Relaxed crystal structures

EuTmCuS3 (Cmcm), relaxed in r2SCAN:
{"group": "Cmcm", "cell": {"a": 3.873, "b": 12.785, "c": 10.03}, "sites": [["Eu", "4c", 0, 0.2502, 0.25], ["Tm", "4a", 0, 0, 0], ["Cu", "4c", 0, 0.5265, 0.25], ["S", "4c", 0, 0.9222, 0.25], ["S", "8f", 0, 0.3627, 0.5679]]}

NaTmS2 (R-3m), relaxed in r2SCAN:
{"group": "R-3m", "cell": {"a": 3.911, "c": 19.813}, "sites": [["Na", "3a", 0, 0, 0], ["Tm", "3b", 0, 0, 0.5], ["S", "6c", 0, 0, 0.2417]]}

LiTmS2 (R-3m), relaxed in r2SCAN:
{"group": "R-3m", "cell": {"a": 3.844, "c": 18.442}, "sites": [["Li", "3a", 0, 0, 0], ["Tm", "3b", 0, 0, 0.5], ["S", "6c", 0, 0, 0.2489]]}

LiTm2AsS2 (P-3m1), relaxed in r2SCAN:
{"group": "P-3m1", "cell": {"a": 3.928, "c": 9.439}, "sites": [["Li", "1a", 0, 0, 0], ["As", "1b", 0, 0, 0.5], ["S", "2d", "1/3", "2/3", 0.1642], ["Tm", "2d", "1/3", "2/3", 0.6808]]}

TmTa3S6 (R32), relaxed in r2SCAN:
{"group": "R32", "cell": {"a": 5.777, "c": 20.327}, "sites": [["Tm", "3a", 0, 0, 0], ["Ta", "9e", 0.3342, 0, 0.5], ["S", "18f", 0.6692, 0.0023, 0.5773]]}

TmCuS2 (P3m1), relaxed in r2SCAN:
{"group": "P3m1", "cell": {"a": 3.859, "c": 6.072}, "sites": [["Tm", "1a", 0, 0, 0], ["S", "1b", "1/3", "2/3", 0.2682], ["Cu", "1c", "2/3", "1/3", 0.392], ["S", "1c", "2/3", "1/3", 0.7685]]}

TmCuS2 (P2/m), relaxed in r2SCAN:
{"group": "P2/m", "cell": {"a": 6.683, "b": 3.854, "c": 6.122, "beta": 89.6}, "sites": [["Tm", "1a", 0, 0, 0], ["Tm", "1e", 0.5, 0.5, 0], ["S", "2m", 0.334, 0, 0.2465], ["S", "2n", 0.8303, 0.5, 0.2484], ["Cu", "2m", 0.6733, 0, 0.3767]]}

TmCu2ScS4 (P2/m), relaxed in r2SCAN:
{"group": "P2/m", "cell": {"a": 6.502, "b": 3.793, "c": 6.101, "beta": 89.98}, "sites": [["Sc", "1a", 0, 0, 0], ["Tm", "1e", 0.5, 0.5, 0], ["S", "2m", 0.3278, 0, 0.2474], ["S", "2n", 0.8423, 0.5, 0.244], ["Cu", "2m", 0.6794, 0, 0.3766]]}

LiTm2AsS2 (P63/mmc), relaxed in r2SCAN:
{"group": "P6_3/mmc", "cell": {"a": 3.926, "c": 19.061}, "sites": [["Li", "2a", 0, 0, 0], ["As", "2b", 0, 0, 0.25], ["S", "4f", "1/3", "2/3", 0.0813], ["Tm", "4f", "1/3", "2/3", 0.6573]]}

LiTm2AsS2 (P63/mmc), relaxed in HSE06:
{"group": "P6_3/mmc", "cell": {"a": 3.928, "c": 19.042}, "sites": [["Li", "2a", 0, 0, 0], ["As", "2b", 0, 0, 0.25], ["S", "4f", "1/3", "2/3", 0.0809], ["Tm", "4f", "1/3", "2/3", 0.6571]]}

LiTm2AsS2 (P-3m1), relaxed in HSE06:
{"group": "P-3m1", "cell": {"a": 3.933, "c": 9.425}, "sites": [["Li", "1a", 0, 0, 0], ["As", "1b", 0, 0, 0.5], ["S", "2d", "1/3", "2/3", 0.1637], ["Tm", "2d", "1/3", "2/3", 0.6811]]}
